Relaxed surfaces of CdZn2Sn3N6 (Pna21)

Miller indices refer to the conventional cell with roughly a = 17.7 Å, b = 6.9 Å, c = 5.5 Å. A slab's termination, or an adsorbate's site, needn't be the most stable one. Unless it was free, the lattice is the bulk crystal's, which may come from another functional.

A (201) slab (12 Cd, 72 N, 36 Sn and 24 Zn atoms), relaxed in r2SCAN+rVV10 with the first 48 atoms held:
144
Lattice="6.8504 0 0 0 20.9158 0 0 0 27.3081" pbc="T T F"
N 5.893 5.498 11.89
N 2.678 5.569 11.892
N 0.747 16.027 11.892
N 4.382 15.956 11.89
Sn 0.892 1.874 12.013
Zn 4.263 1.919 12.049
Sn 2.534 12.332 12.013
Zn 6.013 12.377 12.049
N 2.595 0.67 12.096
N 0.831 11.127 12.096
N 5.974 0.831 12.201
N 4.301 11.289 12.201
Sn 6.014 7.51 12.265
Zn 2.564 7.567 12.31
Zn 0.861 18.025 12.31
Sn 4.262 17.968 12.265
N 4.301 8.101 13.249
N 5.974 18.559 13.249
N 0.847 7.982 13.383
N 2.578 18.439 13.383
N 0.876 3.279 13.503
N 2.549 13.737 13.503
Sn 2.588 4.422 13.604
Zn 5.989 4.357 13.572
Zn 4.286 14.814 13.572
Sn 0.837 14.88 13.604
N 4.272 3.211 13.67
N 6.003 13.668 13.67
Zn 0.838 10.004 13.834
Zn 2.588 20.462 13.834
Sn 4.317 10.056 13.859
Sn 5.959 20.514 13.859
N 2.549 10.344 14.879
N 0.876 20.802 14.879
N 4.256 0.051 14.978
N 6.02 10.509 14.978
N 2.468 5.641 15.248
N 6.104 5.608 15.185
Sn 0.847 6.904 15.162
Cd 4.294 6.906 15.161
N 0.957 16.099 15.248
N 4.172 16.066 15.185
Sn 2.578 17.362 15.162
Cd 5.982 17.364 15.161
Cd 0.869 2.084 15.415
Sn 4.272 2.084 15.418
Cd 2.556 12.542 15.415
Sn 6.003 12.541 15.418
Sn 4.213 0.259 7.149
Sn 6.062 10.717 7.149
N 2.6 3.58 7.388
N 0.825 14.038 7.388
N 5.938 3.763 7.506
Sn 0.908 4.572 7.527
N 4.931 8.594 7.547
N 3.732 8.737 7.495
N 4.338 14.221 7.506
Sn 2.517 15.03 7.527
N 5.345 19.052 7.547
N 6.543 19.195 7.495
Zn 4.197 4.587 7.651
Zn 6.079 15.045 7.651
Zn 0.716 0.165 8.024
Zn 2.709 10.623 8.024
N 2.543 0.373 8.59
N 5.79 0.658 8.557
N 0.8 6.298 8.647
N 0.882 10.831 8.59
N 4.486 11.115 8.557
N 2.625 16.755 8.647
Zn 5.897 7.222 8.906
Sn 2.597 7.303 8.858
Zn 4.378 17.68 8.906
Sn 0.829 17.761 8.858
N 4.248 6.073 9.021
N 6.027 16.531 9.021
Zn 2.559 2.43 9.085
Zn 0.867 12.888 9.085
Sn 5.9 2.563 9.186
Sn 4.375 13.021 9.186
N 0.855 2.834 10.164
N 2.57 13.292 10.164
N 4.192 2.978 10.284
N 6.083 13.436 10.284
Sn 0.833 9.831 10.441
Sn 2.592 20.289 10.441
N 6.104 8.517 10.455
N 2.483 8.577 10.485
Cd 4.334 9.856 10.484
N 0.942 19.035 10.485
N 4.171 18.975 10.455
Cd 5.941 20.314 10.484
Cd 0.867 5.038 10.731
Cd 2.558 15.496 10.731
Sn 4.263 4.989 10.774
Sn 6.013 15.446 10.774
N 2.675 2.627 16.575
N 5.891 2.564 16.593
N 4.384 13.022 16.593
N 0.75 13.085 16.575
Sn 2.533 9.382 16.715
Sn 0.892 19.84 16.715
N 0.83 8.189 16.778
Zn 5.995 9.399 16.765
N 2.595 18.647 16.778
Zn 4.281 19.857 16.765
N 4.286 8.343 16.858
N 5.99 18.8 16.858
Zn 2.572 4.634 17.017
Sn 5.981 4.592 16.98
Zn 0.854 15.092 17.017
Sn 4.294 15.05 16.98
N 4.273 5.18 17.962
N 6.002 15.638 17.962
N 0.852 5.038 18.074
N 2.573 15.496 18.074
N 0.894 0.365 18.23
N 2.531 10.823 18.23
Zn 5.964 1.403 18.337
Sn 2.649 1.482 18.306
Sn 0.776 11.94 18.306
Zn 4.312 11.86 18.337
N 4.291 0.224 18.376
N 5.985 10.682 18.376
Zn 0.891 7.036 18.627
Sn 4.272 7.146 18.605
Zn 2.534 17.494 18.627
Sn 6.004 17.604 18.605
N 6.015 7.579 19.54
N 4.261 18.037 19.54
Sn 0.789 3.681 19.654
N 2.559 7.388 19.666
Sn 2.636 14.139 19.654
N 0.866 17.846 19.666
Cd 4.303 3.839 19.772
Cd 5.973 14.297 19.772
N 6.026 2.607 19.98
N 2.496 2.691 19.962
Cd 2.451 9.466 19.984
N 0.929 13.148 19.962
N 4.25 13.065 19.98
Cd 0.974 19.924 19.984
Sn 6.395 9.468 20.102
Sn 3.881 19.926 20.102
